Relaxed structures: Ge/GaAs0.875P0.125 on AlAs(110)

Each layer is strained to the substrate's lattice, and an alloy is one quasirandom cell.

Bulk GaAs0.875P0.125, strained in its (110) plane (14 As, 16 Ga and 2 P atoms), relaxed in r2SCAN+rVV10:
32
Lattice="8.0115 0 0 0 11.33 0 0 0 7.9211" pbc="T T T"
Ga 4.008 0.033 0.947
As 2.011 4.239 0.982
As 6.001 4.241 0.981
Ga 4.013 5.671 0.99
Ga 8.005 5.66 0.982
As 2.011 9.93 0.983
As 6.001 9.929 0.984
Ga 8.01 11.326 0.987
As 4.013 1.407 2.978
As 8.004 1.408 2.979
Ga 2.005 2.817 2.978
Ga 6.006 2.827 2.97
As 4.014 7.099 2.977
As 8.004 7.097 2.978
Ga 2.009 8.505 2.973
Ga 6.002 8.542 3.015
As 2.011 4.241 4.959
As 6.001 4.241 4.959
Ga 0 5.651 4.959
Ga 4.006 5.661 4.95
As 2.009 9.933 4.957
P 6.001 9.929 4.959
Ga 4.051 11.325 4.994
Ga 7.965 11.289 4.954
P 4.015 1.405 6.923
As 8.005 1.411 6.923
Ga 2.05 2.779 6.923
Ga 5.963 2.789 6.931
As 4.013 7.098 6.924
As 8.003 7.098 6.924
Ga 2.003 8.495 6.928
Ga 6.008 8.533 6.888

A superlattice of the two layers (28 As, 32 Ga, 64 Ge and 4 P atoms), relaxed in r2SCAN:
128
Lattice="8.0115 0 0 0 11.33 0 0 0 31.809" pbc="T T T"
Ge 6.004 9.954 0.948
Ge 0 0.022 1.036
Ge 4.007 0.053 0.982
Ge 2.014 4.26 0.951
Ge 5.998 4.261 0.965
Ge 4.009 5.689 1.028
Ge 8.008 5.668 1.009
Ge 2.008 9.953 0.965
Ge 0.001 1.507 2.986
Ge 4.005 1.509 2.966
Ge 2.003 2.924 2.996
Ge 6.009 2.919 3.002
Ge 0.002 7.162 2.964
Ge 4.005 7.167 2.982
Ge 2.006 8.584 2.989
Ge 6.006 8.581 2.974
Ge 0.001 0.072 4.974
Ge 4.005 0.069 4.958
Ge 2.002 4.328 4.994
Ge 6.009 4.328 4.996
Ge 0 5.744 4.97
Ge 4.006 5.74 4.977
Ge 2.001 9.986 4.99
Ge 6.01 9.986 4.98
Ge 0 1.49 6.971
Ge 4.006 1.489 6.961
Ge 2.003 2.905 6.985
Ge 6.009 2.905 6.986
Ge 0 7.158 6.97
Ge 4.006 7.157 6.973
Ge 2.003 8.571 6.987
Ge 6.008 8.572 6.982
Ge 0 0.073 8.968
Ge 4.006 0.074 8.963
Ge 2.003 4.323 8.983
Ge 6.008 4.323 8.982
Ge 0 5.738 8.967
Ge 4.006 5.738 8.969
Ge 2.003 9.99 8.982
Ge 6.008 9.989 8.981
Ge 0 1.492 10.961
Ge 4.006 1.492 10.961
Ge 2.003 2.906 10.983
Ge 6.009 2.907 10.981
Ge 0 7.159 10.961
Ge 4.006 7.159 10.962
Ge 2.003 8.573 10.98
Ge 6.008 8.574 10.984
Ge 0 0.089 12.961
Ge 4.005 0.088 12.964
Ge 2.003 4.339 12.975
Ge 6.009 4.339 12.972
Ge 0 5.753 12.96
Ge 4.006 5.752 12.959
Ge 2.002 10.004 12.974
Ge 6.009 10.003 12.983
Ge 2.002 2.865 14.935
Ge 6.01 2.86 14.927
Ge 2.003 8.523 14.928
Ge 6.008 8.52 14.943
Ge 0.001 1.45 14.988
Ge 4.004 1.451 14.993
Ge 0.002 7.112 14.99
Ge 4.004 7.112 14.987
Ga 4.008 5.65 16.932
Ga 8.009 5.654 16.939
Ga -0.001 11.306 16.923
Ga 4.006 11.308 16.935
As 2.002 4.213 16.991
As 6.009 4.215 16.973
As 2.002 9.875 16.974
As 6.009 9.877 16.993
Ga 6.007 2.742 18.936
As 4.014 1.323 18.98
As 8.002 1.323 18.962
Ga 2.004 2.727 18.954
As 4.015 7.02 18.964
As 8.002 7.019 18.979
Ga 2.006 8.416 18.953
Ga 6.005 8.459 19.008
As 2.011 4.165 20.927
As 6 4.165 20.923
Ga -0.001 5.572 20.948
Ga 4.006 5.586 20.932
As 2.01 9.863 20.926
P 6 9.859 20.94
Ga 7.964 11.217 20.94
Ga 4.052 11.254 20.99
P 4.014 1.335 22.911
As 8.005 1.341 22.904
Ga 2.051 2.708 22.894
Ga 5.961 2.717 22.899
As 4.013 7.025 22.903
As 8.004 7.024 22.907
Ga 2.002 8.422 22.895
Ga 6.009 8.457 22.861
Ga 4.008 11.289 24.847
As 2.011 4.168 24.87
As 6.001 4.169 24.869
Ga 4.012 5.599 24.889
Ga 8.005 5.587 24.883
As 2.01 9.857 24.869
As 6.001 9.857 24.87
Ga 8.01 11.254 24.886
As 4.013 1.334 26.877
As 8.004 1.335 26.88
Ga 2.005 2.742 26.862
Ga 6.006 2.753 26.854
As 4.013 7.025 26.878
As 8.004 7.023 26.877
Ga 2.009 8.431 26.858
Ga 6.002 8.466 26.894
As 2.011 4.157 28.841
As 6.001 4.157 28.842
Ga 4.006 5.575 28.845
P 6.001 9.849 28.826
As 2.01 9.852 28.838
Ga 7.964 11.204 28.849
Ga 0 5.564 28.852
Ga 4.052 11.241 28.884
P 4.016 1.348 30.8
As 8.004 1.367 30.801
Ga 2.059 2.744 30.842
As 4.015 7.056 30.798
As 8.003 7.054 30.794
Ga 2.003 8.469 30.848
Ga 6.009 8.514 30.792
Ga 5.955 2.758 30.855
